Relaxed structures from a DFT study of Nb on W's site beside an adatom of H in free-standing monolayer 2H-WS2

They can include metastable forms and reference structures, such as a clean host or a free molecule. Learned potentials proposed many of the starting structures, and made any amorphous part.

A slab (HNbS72W35, charge -1, net moment 1 μB), relaxed in HSE06:
109
Lattice="18.9535 0 0 -9.4768 16.4142 0 0 0 19" pbc="T T F"
S 15.796 1.85 7.344
S 4.706 15.481 7.339
S 0.007 1.841 7.391
S 3.155 1.819 7.397
S 6.314 1.821 7.379
S 9.471 1.822 7.366
S 12.63 1.825 7.358
S -1.574 4.564 7.381
S 1.584 4.562 7.389
S 4.737 4.558 7.384
S 7.894 4.559 7.375
S 11.054 4.563 7.366
S 14.216 4.57 7.363
S -3.153 7.299 7.373
S 0.006 7.296 7.381
S 3.162 7.297 7.385
S 6.318 7.296 7.384
S 9.475 7.297 7.377
S 12.638 7.298 7.372
S -4.733 10.03 7.376
S -1.574 10.029 7.377
S 1.585 10.029 7.382
S 4.743 10.031 7.39
S 7.897 10.033 7.392
S 11.058 10.031 7.383
S -6.313 12.76 7.389
S -3.155 12.762 7.377
S 0.002 12.76 7.374
S 3.166 12.759 7.383
S 6.333 12.763 7.41
S 9.472 12.772 7.415
S -7.875 15.484 7.397
S -4.732 15.497 7.385
S -1.58 15.496 7.372
S 1.568 15.493 7.361
S 7.883 15.471 7.416
W 15.741 0.021 8.861
W -1.584 2.742 8.94
W 4.741 2.734 8.943
W 7.898 2.734 8.93
W 11.054 2.736 8.919
W 14.213 2.743 8.913
W -3.16 5.477 8.929
W 0.002 5.478 8.942
W 3.162 5.477 8.944
W 6.319 5.47 8.938
W 9.478 5.469 8.929
W 12.636 5.471 8.924
W -4.734 8.205 8.932
W -1.576 8.208 8.936
W 1.581 8.209 8.942
W 4.739 8.206 8.944
W 7.899 8.203 8.942
W 11.06 8.203 8.934
W -6.307 10.934 8.941
W -3.152 10.939 8.935
W 0.003 10.941 8.936
W 3.159 10.94 8.944
W 9.483 10.931 8.95
W -4.727 13.671 8.942
W -1.574 13.674 8.933
W 1.578 13.677 8.93
W 4.74 13.679 8.941
W -3.149 16.409 8.936
W 0 16.411 8.925
W 3.146 16.409 8.911
W 1.584 2.747 8.955
W 6.317 10.936 8.956
W -7.879 13.661 8.962
W 7.903 13.662 8.998
Nb -9.47 16.408 8.999
W -6.297 16.407 8.953
S 3.167 1.824 10.505
S 6.326 1.821 10.493
S 9.482 1.822 10.482
S 12.635 1.822 10.468
S 15.785 1.807 10.466
S -0.002 1.882 10.537
S -1.588 4.567 10.493
S 1.584 4.574 10.505
S 4.743 4.559 10.499
S 7.902 4.555 10.49
S 11.059 4.554 10.481
S 14.213 4.556 10.481
S -3.158 7.295 10.491
S -0.001 7.299 10.499
S 3.16 7.298 10.502
S 6.32 7.29 10.499
S 9.482 7.287 10.492
S 12.64 7.288 10.488
S -4.728 10.022 10.494
S -1.575 10.029 10.494
S 1.578 10.032 10.5
S 4.733 10.025 10.506
S 7.901 10.019 10.508
S 11.069 10.016 10.499
S -6.294 12.748 10.508
S 9.5 12.734 10.519
S -3.147 12.76 10.495
S 0.004 12.766 10.492
S 3.156 12.771 10.495
S 6.294 12.751 10.522
S -7.832 15.474 10.541
S -4.714 15.495 10.502
S -1.569 15.499 10.49
S 1.58 15.504 10.483
S 4.737 15.52 10.47
S 7.975 15.408 10.715
H 8.841 14.863 11.661

A slab (HNbS72W35, charge -1, net moment 1 μB), relaxed in HSE06:
109
Lattice="18.9535 0 0 -9.4768 16.4142 0 0 0 19" pbc="T T F"
S 3.16 1.824 7.34
S 6.318 1.824 7.331
S 9.475 1.824 7.331
S 12.632 1.828 7.337
S 15.788 1.843 7.335
S 0.004 1.872 7.316
S -1.582 4.573 7.335
S 1.583 4.574 7.332
S 4.739 4.559 7.331
S 7.897 4.559 7.331
S 11.054 4.561 7.332
S 14.211 4.565 7.334
S -3.16 7.3 7.329
S 0 7.3 7.328
S 3.159 7.298 7.329
S 6.318 7.293 7.331
S 9.477 7.292 7.332
S 12.637 7.296 7.331
S -4.734 10.027 7.329
S -1.578 10.031 7.328
S 1.577 10.031 7.329
S 4.735 10.023 7.333
S 7.9 10.025 7.337
S 11.059 10.025 7.334
S 6.305 12.746 7.332
S -6.307 12.757 7.335
S -3.155 12.764 7.328
S -0.001 12.764 7.329
S 3.155 12.764 7.333
S 9.49 12.751 7.335
S -7.853 15.481 7.316
S -4.724 15.498 7.332
S -1.577 15.501 7.329
S 1.571 15.503 7.333
S 4.715 15.501 7.332
S 7.864 15.482 7.375
Nb 0.055 0.032 8.896
W 6.327 -0.001 8.887
W 9.471 0.001 8.887
W 12.62 0 8.892
W 15.728 0.035 8.894
W 4.741 2.737 8.888
W 7.896 2.735 8.887
W 11.051 2.738 8.889
W 14.211 2.746 8.893
W -1.585 2.753 8.893
W 1.585 2.757 8.892
W -3.162 5.483 8.888
W 0.001 5.484 8.888
W 3.163 5.479 8.887
W 6.317 5.47 8.887
W 9.475 5.47 8.887
W 12.633 5.476 8.888
W -4.737 8.208 8.887
W -1.578 8.21 8.885
W 1.579 8.208 8.886
W 4.737 8.201 8.887
W 7.897 8.201 8.889
W 11.059 8.202 8.888
W -6.309 10.933 8.889
W -3.156 10.942 8.885
W -0.001 10.942 8.885
W 3.153 10.94 8.887
W 6.311 10.929 8.892
W 9.484 10.934 8.893
W 7.894 13.603 8.894
W -7.884 13.664 8.894
W -4.727 13.673 8.888
W -1.578 13.677 8.886
W 1.575 13.674 8.887
W 4.73 13.673 8.889
W -6.296 16.408 8.892
S 3.165 1.827 10.442
S 6.319 1.824 10.443
S 9.473 1.824 10.444
S 12.627 1.83 10.446
S -1.582 4.579 10.444
S 1.585 4.579 10.445
S 4.74 4.56 10.443
S 7.897 4.559 10.443
S 11.053 4.562 10.444
S 14.211 4.571 10.445
S -3.159 7.303 10.444
S 0 7.302 10.444
S 3.158 7.298 10.444
S 6.316 7.291 10.444
S 9.477 7.291 10.444
S 12.638 7.296 10.444
S -4.731 10.027 10.444
S -1.577 10.032 10.442
S 1.575 10.03 10.442
S 4.729 10.019 10.444
S 7.899 10.02 10.446
S 11.064 10.021 10.445
S -6.301 12.754 10.444
S -3.152 12.763 10.444
S -0.002 12.763 10.442
S 3.151 12.762 10.442
S -4.718 15.497 10.445
S -1.577 15.5 10.444
S 1.565 15.5 10.444
S 7.862 15.482 10.351
S 0.007 1.885 10.47
S 15.786 1.853 10.453
S 6.295 12.74 10.451
S 9.498 12.744 10.453
S -7.84 15.477 10.471
S 4.704 15.495 10.451
H 7.691 15.383 11.684

A slab (HNbS72W35, charge -2), relaxed in HSE06:
109
Lattice="18.9535 0 0 -9.4768 16.4142 0 0 0 19" pbc="T T F"
S 12.623 1.83 7.338
S 15.795 1.855 7.312
S 14.212 4.575 7.347
S 1.557 15.495 7.344
S 4.683 15.476 7.296
S 0.005 1.829 7.393
S 3.148 1.819 7.399
S 6.307 1.824 7.378
S 9.464 1.825 7.358
S -1.576 4.565 7.368
S 1.578 4.559 7.389
S 4.731 4.56 7.384
S 7.889 4.565 7.373
S 11.048 4.569 7.358
S -3.158 7.304 7.365
S 0.001 7.298 7.376
S 3.158 7.301 7.382
S 6.314 7.303 7.383
S 9.471 7.305 7.377
S 12.633 7.303 7.368
S -4.74 10.034 7.376
S -1.581 10.031 7.372
S 1.578 10.029 7.375
S 4.744 10.042 7.389
S 7.894 10.043 7.394
S 11.054 10.039 7.385
S -6.323 12.766 7.395
S -3.164 12.765 7.376
S -0.008 12.76 7.364
S 3.157 12.758 7.365
S 6.343 12.778 7.412
S 9.46 12.79 7.435
S -7.892 15.487 7.416
S -4.741 15.499 7.386
S -1.589 15.499 7.367
S 7.902 15.46 7.38
W 6.266 16.408 8.787
W 9.473 -0.001 8.915
W 4.735 2.737 8.943
W 7.894 2.737 8.926
W 11.051 2.738 8.905
W 14.215 2.741 8.886
W 17.359 2.738 8.92
W -3.164 5.478 8.916
W -0.006 5.479 8.936
W 3.156 5.48 8.941
W 6.314 5.474 8.936
W 9.474 5.474 8.925
W 12.635 5.472 8.916
W -4.737 8.207 8.927
W -1.581 8.21 8.93
W 1.575 8.211 8.937
W 4.734 8.214 8.941
W 7.895 8.212 8.941
W 11.058 8.207 8.934
W -6.311 10.938 8.944
W -3.157 10.941 8.933
W -0.003 10.943 8.929
W 3.151 10.945 8.935
W -4.732 13.673 8.945
W -1.579 13.676 8.927
W 1.572 13.677 8.914
W 4.723 13.703 8.911
W -3.154 16.411 8.934
W 3.144 16.409 8.885
W 1.579 2.745 8.956
W 6.317 10.947 8.956
W 9.48 10.935 8.953
W -7.88 13.664 8.978
W 7.91 13.711 9.031
W -6.302 16.41 8.957
Nb 9.45 16.392 9.027
S 12.64 1.82 10.443
S 15.786 1.758 10.423
S 4.763 15.534 10.438
S 3.161 1.827 10.507
S 6.323 1.824 10.49
S 9.483 1.824 10.472
S -0.017 1.89 10.537
S 14.216 4.544 10.466
S -1.598 4.559 10.479
S 1.575 4.576 10.5
S 4.737 4.564 10.497
S 7.9 4.559 10.485
S 11.059 4.553 10.472
S -3.161 7.291 10.483
S -0.007 7.3 10.494
S 3.154 7.303 10.497
S 6.315 7.297 10.496
S 9.479 7.291 10.489
S 12.639 7.286 10.483
S -4.73 10.022 10.493
S -1.579 10.031 10.489
S 1.572 10.036 10.493
S 4.727 10.037 10.5
S 7.896 10.027 10.509
S 11.066 10.018 10.503
S -6.293 12.748 10.516
S 9.498 12.739 10.533
S -3.148 12.762 10.493
S 0.003 12.77 10.482
S 3.155 12.784 10.475
S 6.276 12.77 10.517
S -4.716 15.498 10.504
S -1.569 15.501 10.484
S 1.586 15.506 10.466
S -7.834 15.478 10.553
S 8.044 15.369 10.83
H 8.996 14.791 11.704

A slab (HNbS72W35, charge -2), relaxed in HSE06:
109
Lattice="18.9535 0 0 -9.4768 16.4142 0 0 0 19" pbc="T T F"
S 7.864 10.011 7.323
S 11.09 10.011 7.323
S 3.152 1.816 7.406
S 6.313 1.813 7.394
S 9.477 1.813 7.389
S 12.641 1.813 7.394
S 15.801 1.816 7.406
S 0 1.856 7.391
S 7.893 4.547 7.373
S 11.061 4.547 7.373
S -1.58 4.567 7.391
S 1.579 4.567 7.391
S 4.732 4.554 7.383
S 14.221 4.554 7.384
S -3.153 7.299 7.381
S 0 7.301 7.388
S 3.153 7.299 7.381
S 6.305 7.285 7.362
S 9.477 7.281 7.352
S 12.648 7.285 7.362
S -4.735 10.038 7.383
S -1.578 10.036 7.393
S 1.578 10.036 7.393
S 4.735 10.038 7.383
S -6.343 12.779 7.43
S -3.17 12.768 7.407
S 0 12.766 7.401
S 3.17 12.768 7.407
S 6.343 12.78 7.43
S 9.477 12.812 7.415
S -7.876 15.462 7.429
S -4.738 15.492 7.409
S -1.58 15.494 7.4
S 1.581 15.494 7.4
S 4.738 15.492 7.41
S 7.876 15.463 7.429
W 9.477 10.914 8.808
W 4.737 2.738 8.949
W 7.897 2.732 8.941
W 11.057 2.732 8.941
W 14.216 2.738 8.95
W -3.16 5.481 8.943
W 0 5.483 8.948
W 3.16 5.481 8.942
W 6.317 5.471 8.93
W 9.477 5.465 8.92
W 12.636 5.471 8.931
W -4.738 8.206 8.931
W -1.579 8.211 8.946
W 1.579 8.211 8.946
W 4.738 8.206 8.931
W 7.894 8.202 8.902
W 11.06 8.202 8.902
W 6.332 10.925 8.934
W 12.622 10.925 8.934
Nb 0 0.015 8.991
W 3.176 0.001 8.97
W 15.777 0.001 8.97
W -1.582 2.755 8.96
W 1.582 2.755 8.959
W -3.16 10.938 8.953
W 0 10.941 8.955
W 3.16 10.938 8.953
W -4.741 13.676 8.974
W -1.58 13.673 8.96
W 1.58 13.673 8.96
W 4.741 13.677 8.975
W 7.932 13.668 9.041
W 11.021 13.667 9.041
W -3.155 16.408 8.959
W 0 16.409 8.954
W 3.155 16.408 8.959
S 3.163 1.838 10.514
S 6.321 1.828 10.505
S 9.477 1.827 10.502
S 12.632 1.828 10.506
S 15.791 1.838 10.514
S 0 1.888 10.547
S -1.585 4.582 10.508
S 1.585 4.582 10.508
S 4.744 4.569 10.498
S 7.901 4.565 10.487
S 11.053 4.565 10.487
S 14.21 4.569 10.498
S -3.166 7.302 10.499
S 0 7.302 10.505
S 3.166 7.302 10.498
S 6.33 7.302 10.481
S 9.477 7.299 10.46
S 12.624 7.302 10.481
S -4.753 10.021 10.495
S -1.581 10.027 10.511
S 1.581 10.027 10.511
S 4.754 10.021 10.495
S 7.95 10.045 10.451
S 11.004 10.045 10.451
S -6.306 12.73 10.534
S 6.306 12.73 10.534
S -3.157 12.756 10.519
S 0 12.761 10.516
S 3.157 12.756 10.519
S -4.725 15.502 10.528
S -1.576 15.499 10.515
S 1.576 15.499 10.515
S 4.725 15.502 10.529
S -7.852 15.516 10.568
S 7.853 15.516 10.568
S 9.476 12.965 10.803
H 9.476 14.082 11.677

A slab (HNbS72W35, charge -1, net moment 1 μB), relaxed in HSE06:
109
Lattice="18.9535 0 0 -9.4768 16.4142 0 0 0 19" pbc="T T F"
S 3.156 1.823 7.408
S 6.317 1.82 7.399
S 9.477 1.82 7.396
S 12.637 1.82 7.399
S 15.797 1.823 7.408
S 0 1.862 7.39
S -1.581 4.572 7.398
S 1.581 4.572 7.398
S 4.735 4.56 7.394
S 7.895 4.555 7.387
S 11.059 4.555 7.387
S 14.219 4.56 7.393
S -3.156 7.304 7.395
S 0 7.305 7.398
S 3.156 7.304 7.395
S 6.309 7.292 7.385
S 9.477 7.29 7.379
S 12.645 7.292 7.384
S -4.736 10.04 7.403
S -1.579 10.038 7.403
S 1.579 10.038 7.403
S 4.736 10.04 7.403
S 7.874 10.021 7.365
S 11.08 10.021 7.365
S -6.324 12.774 7.429
S -3.161 12.769 7.411
S 0 12.768 7.406
S 3.161 12.769 7.411
S 6.324 12.774 7.429
S -7.866 15.475 7.413
S -4.732 15.498 7.412
S -1.578 15.499 7.404
S 1.578 15.499 7.404
S 4.732 15.497 7.411
S 7.867 15.475 7.413
S 9.477 12.788 7.454
W 6.318 5.472 8.946
W 9.477 5.469 8.94
W 12.636 5.472 8.946
W 7.893 8.202 8.935
W 11.061 8.202 8.934
W 9.477 10.898 8.887
Nb 0 0.011 8.98
W 3.177 0.004 8.971
W 6.325 0 8.963
W 9.477 0 8.959
W 12.629 0 8.963
W 15.776 0.004 8.971
W 4.74 2.74 8.956
W 7.898 2.736 8.951
W 11.056 2.736 8.951
W 14.214 2.74 8.956
W -1.583 2.756 8.961
W 1.583 2.756 8.961
W -3.16 5.483 8.953
W 0 5.484 8.956
W 3.16 5.483 8.953
W -4.738 8.209 8.951
W -1.579 8.214 8.957
W 1.579 8.214 8.958
W 4.738 8.209 8.951
W -3.157 10.944 8.965
W 0 10.945 8.964
W 3.157 10.944 8.965
W 6.32 10.941 8.963
W 12.634 10.941 8.963
W -7.889 13.682 9.014
W -4.733 13.678 8.977
W -1.577 13.679 8.966
W 1.577 13.679 8.966
W 4.733 13.678 8.977
W 7.89 13.682 9.014
S 3.163 1.839 10.516
S 6.321 1.831 10.513
S 9.477 1.829 10.511
S 12.632 1.831 10.513
S 15.791 1.839 10.516
S 0 1.881 10.543
S -1.584 4.579 10.515
S 1.584 4.579 10.515
S 4.742 4.567 10.509
S 7.9 4.564 10.503
S 11.054 4.564 10.503
S 14.212 4.567 10.509
S -3.162 7.302 10.512
S 0 7.303 10.516
S 3.162 7.302 10.512
S 6.323 7.296 10.503
S 9.477 7.294 10.491
S 12.631 7.296 10.503
S -4.74 10.025 10.516
S -1.578 10.031 10.521
S 1.579 10.031 10.521
S 4.741 10.025 10.516
S 7.916 10.027 10.492
S 11.037 10.027 10.492
S -6.297 12.748 10.542
S 6.297 12.748 10.542
S -3.151 12.764 10.527
S 0 12.767 10.524
S 3.151 12.764 10.527
S -4.722 15.508 10.53
S -1.574 15.505 10.521
S 1.574 15.505 10.521
S 4.722 15.508 10.53
S -7.851 15.515 10.558
S 7.851 15.515 10.558
S 9.477 12.892 10.693
H 9.477 13.927 11.635

A slab (HNbS72W35), relaxed in rev-vdW-DF2:
109
Lattice="19.0394 0 0 -9.5197 16.4886 0 0 0 19" pbc="T T F"
S 3.173 1.832 7.306
S 6.347 1.833 7.296
S 9.518 1.833 7.294
S 12.69 1.834 7.299
S 15.862 1.842 7.303
S 0.005 1.878 7.285
S -1.589 4.592 7.299
S 1.592 4.594 7.297
S 4.761 4.58 7.296
S 7.932 4.58 7.295
S 11.104 4.58 7.295
S 14.276 4.583 7.297
S -3.174 7.332 7.293
S 0 7.333 7.293
S 3.174 7.331 7.293
S 6.347 7.326 7.295
S 9.519 7.326 7.295
S 12.692 7.328 7.295
S -4.757 10.074 7.293
S -1.586 10.077 7.292
S 1.585 10.076 7.291
S 4.756 10.07 7.293
S 7.933 10.073 7.3
S 11.107 10.072 7.298
S -6.338 12.816 7.3
S -3.169 12.822 7.293
S -0.001 12.823 7.291
S 3.169 12.822 7.294
S 6.336 12.807 7.293
S 9.526 12.816 7.303
S -7.891 15.554 7.285
S -4.746 15.57 7.297
S -1.584 15.571 7.293
S 1.58 15.573 7.293
S 4.74 15.572 7.293
S 7.903 15.555 7.328
Nb 0.048 0.028 8.887
W 6.356 -0.001 8.871
W 9.517 0 8.87
W 15.81 0.017 8.877
W 4.763 2.75 8.874
W 7.933 2.748 8.871
W 11.102 2.75 8.872
W -1.591 2.764 8.878
W 1.591 2.77 8.878
W 14.275 2.755 8.876
W -3.177 5.506 8.872
W 0.002 5.507 8.872
W 3.177 5.505 8.872
W 6.347 5.496 8.871
W 9.518 5.495 8.871
W 12.689 5.498 8.871
W -4.759 8.245 8.87
W -1.586 8.248 8.869
W 1.587 8.248 8.869
W 4.759 8.242 8.87
W 7.932 8.24 8.872
W 11.106 8.24 8.871
W -6.34 10.984 8.872
W -3.17 10.991 8.869
W 0 10.993 8.868
W 3.17 10.989 8.869
W 6.337 10.981 8.874
W 9.523 10.985 8.876
W -7.921 13.729 8.878
W -4.75 13.737 8.873
W -1.584 13.739 8.869
W 1.582 13.74 8.869
W 4.752 13.736 8.871
W 7.92 13.684 8.877
W -6.325 16.482 8.878
W 3.158 16.486 8.874
S 3.179 1.835 10.448
S 6.35 1.832 10.447
S 9.517 1.832 10.447
S 12.684 1.835 10.449
S -1.59 4.599 10.449
S 4.762 4.583 10.448
S 7.932 4.58 10.446
S 11.103 4.581 10.447
S 14.275 4.589 10.448
S -3.173 7.335 10.447
S 0 7.336 10.447
S 3.173 7.333 10.447
S 6.345 7.326 10.447
S 9.519 7.325 10.447
S 12.693 7.328 10.446
S -4.754 10.073 10.447
S -1.584 10.078 10.445
S 1.584 10.077 10.445
S 4.751 10.068 10.448
S 7.931 10.067 10.449
S 11.112 10.068 10.449
S -6.332 12.812 10.449
S -3.166 12.821 10.447
S -0.001 12.822 10.445
S 3.165 12.82 10.444
S -1.582 15.57 10.447
S 1.575 15.569 10.448
S 7.9 15.554 10.367
S 0.007 1.896 10.475
S 15.858 1.852 10.453
S 1.593 4.601 10.45
S 6.324 12.8 10.454
S 9.533 12.808 10.453
S -7.874 15.547 10.476
S -4.738 15.568 10.45
S 4.727 15.565 10.454
H 7.695 15.436 11.715

A slab (HNbS72W35, charge -1, net moment 1 μB), relaxed in rev-vdW-DF2:
109
Lattice="19.0394 0 0 -9.5197 16.4886 0 0 0 19" pbc="T T F"
S 9.513 1.832 7.34
S 12.687 1.834 7.334
S 15.863 1.846 7.326
S 7.928 4.581 7.347
S 11.103 4.584 7.34
S 14.279 4.588 7.338
S -3.17 7.333 7.345
S 9.517 7.332 7.349
S 12.693 7.331 7.345
S -4.757 10.076 7.348
S -1.584 10.076 7.348
S -3.171 12.822 7.349
S 0.001 12.821 7.345
S -1.588 15.569 7.344
S 1.575 15.567 7.336
S 4.733 15.563 7.32
S 3.166 1.828 7.365
S 6.341 1.831 7.35
S 0.002 1.853 7.356
S -1.585 4.585 7.352
S 1.588 4.585 7.358
S 4.756 4.58 7.354
S 0.002 7.331 7.351
S 3.173 7.332 7.354
S 6.344 7.331 7.354
S 1.589 10.077 7.351
S 4.761 10.08 7.359
S 7.931 10.081 7.36
S 11.106 10.079 7.353
S -6.343 12.819 7.358
S 3.178 12.822 7.353
S 6.356 12.823 7.374
S 9.514 12.833 7.38
S 7.914 15.545 7.374
S -7.911 15.554 7.361
S -4.754 15.568 7.354
W 15.823 0.01 8.867
W 4.759 2.747 8.93
W 7.931 2.747 8.92
W 11.102 2.749 8.911
W 1.586 2.761 8.94
W 14.276 2.754 8.907
W 17.445 2.752 8.928
W -3.176 5.503 8.919
W -0.001 5.504 8.929
W 3.173 5.503 8.93
W 6.345 5.496 8.926
W 9.518 5.496 8.919
W 12.692 5.497 8.916
W -4.757 8.244 8.921
W -1.586 8.247 8.924
W 1.586 8.248 8.929
W 4.758 8.246 8.931
W 7.932 8.244 8.929
W 11.108 8.242 8.923
W -6.339 10.986 8.929
W -3.169 10.99 8.924
W 0.001 10.992 8.924
W 3.17 10.992 8.93
W 6.343 10.989 8.941
W 9.523 10.985 8.935
W -7.917 13.727 8.947
W -4.751 13.735 8.93
W -1.583 13.738 8.922
W 1.584 13.74 8.919
W 4.759 13.749 8.928
W -6.33 16.481 8.937
W -3.166 16.485 8.924
W -0.002 16.487 8.916
W 3.159 16.486 8.907
W 7.934 13.732 8.976
Nb -9.517 16.483 8.976
S 3.176 1.832 10.507
S 6.35 1.831 10.499
S 9.521 1.832 10.49
S 12.689 1.832 10.48
S 15.857 1.817 10.478
S -0.004 1.887 10.539
S -1.597 4.587 10.498
S 1.588 4.596 10.508
S 4.76 4.581 10.503
S 7.935 4.578 10.496
S 11.106 4.578 10.49
S 14.277 4.578 10.49
S -3.174 7.329 10.497
S -0.003 7.334 10.504
S 3.172 7.333 10.506
S 6.346 7.326 10.503
S 9.522 7.324 10.498
S 12.695 7.324 10.495
S -4.752 10.07 10.5
S -1.584 10.076 10.5
S 1.583 10.079 10.505
S 4.753 10.074 10.509
S 7.935 10.069 10.51
S 11.114 10.067 10.504
S -6.327 12.809 10.512
S -3.164 12.82 10.501
S 0.002 12.825 10.498
S 3.17 12.831 10.499
S 6.324 12.813 10.524
S 9.536 12.803 10.521
S -7.876 15.547 10.542
S -4.739 15.567 10.506
S -1.58 15.57 10.497
S 1.584 15.574 10.492
S 4.755 15.588 10.483
S 7.995 15.491 10.683
H 8.863 14.935 11.68

A slab (HNbS72W35, charge -2), relaxed in rev-vdW-DF2:
109
Lattice="19.0394 0 0 -9.5197 16.4886 0 0 0 19" pbc="T T F"
S 7.929 4.572 7.345
S 11.11 4.572 7.345
S 6.336 7.322 7.337
S 9.52 7.318 7.33
S 12.703 7.321 7.337
S 7.911 10.061 7.304
S 11.128 10.061 7.303
S 3.165 1.826 7.37
S 6.342 1.824 7.361
S 9.52 1.824 7.357
S 12.698 1.824 7.361
S 15.874 1.826 7.371
S 0 1.864 7.356
S -1.587 4.59 7.359
S 1.587 4.59 7.359
S 4.754 4.577 7.354
S 14.285 4.577 7.354
S -3.169 7.334 7.351
S 0 7.335 7.357
S 3.169 7.334 7.351
S -4.758 10.084 7.354
S -1.585 10.081 7.36
S 1.585 10.081 7.361
S 4.759 10.085 7.355
S -6.368 12.834 7.391
S -3.184 12.824 7.372
S 0 12.823 7.366
S 3.184 12.824 7.373
S 6.368 12.834 7.392
S 9.519 12.864 7.375
S -7.912 15.532 7.388
S 7.912 15.532 7.388
S -4.759 15.563 7.372
S -1.587 15.565 7.365
S 1.587 15.565 7.365
S 4.758 15.562 7.373
W 9.521 10.976 8.817
W 7.932 2.746 8.927
W 11.107 2.746 8.928
W -1.587 2.767 8.942
W 1.587 2.767 8.942
W 4.757 2.75 8.934
W 14.282 2.75 8.934
W -3.174 5.507 8.929
W 0 5.508 8.934
W 3.174 5.507 8.929
W 6.346 5.497 8.92
W 9.52 5.492 8.912
W 12.694 5.497 8.92
W -4.76 8.245 8.921
W -1.586 8.249 8.932
W 1.586 8.249 8.933
W 4.76 8.245 8.921
W 7.929 8.242 8.897
W 11.11 8.242 8.897
W -3.173 10.987 8.938
W 0 10.991 8.939
W 3.173 10.987 8.939
W 6.363 10.978 8.924
W 12.676 10.977 8.923
W -1.587 13.735 8.942
W 1.587 13.735 8.942
W -6.332 16.487 8.948
W -3.17 16.483 8.94
W 0 16.484 8.936
W 3.17 16.483 8.941
W 6.331 16.487 8.949
Nb 0 0.012 8.97
W -4.763 13.739 8.955
W 4.763 13.739 8.956
W 7.968 13.728 9.017
W 11.07 13.727 9.016
S 3.175 1.843 10.514
S 6.348 1.835 10.506
S 9.52 1.835 10.504
S 12.691 1.835 10.507
S 15.865 1.843 10.514
S 0 1.893 10.546
S -1.591 4.601 10.51
S 1.592 4.601 10.51
S 4.763 4.588 10.502
S 7.936 4.584 10.494
S 11.104 4.585 10.494
S 14.276 4.588 10.502
S -3.179 7.336 10.503
S 0 7.336 10.509
S 3.179 7.336 10.504
S 6.356 7.336 10.491
S 9.52 7.333 10.472
S 12.684 7.336 10.49
S -4.774 10.07 10.5
S -1.587 10.073 10.514
S 1.587 10.073 10.515
S 4.774 10.07 10.501
S 7.98 10.092 10.466
S 11.06 10.092 10.466
S -6.336 12.794 10.534
S -3.172 12.815 10.518
S 0 12.82 10.516
S 3.172 12.815 10.519
S 6.335 12.794 10.535
S -4.749 15.573 10.526
S -1.584 15.569 10.515
S 1.583 15.569 10.515
S 4.749 15.573 10.527
S -7.891 15.581 10.566
S 7.892 15.581 10.566
S 9.52 13.002 10.774
H 9.518 14.139 11.697
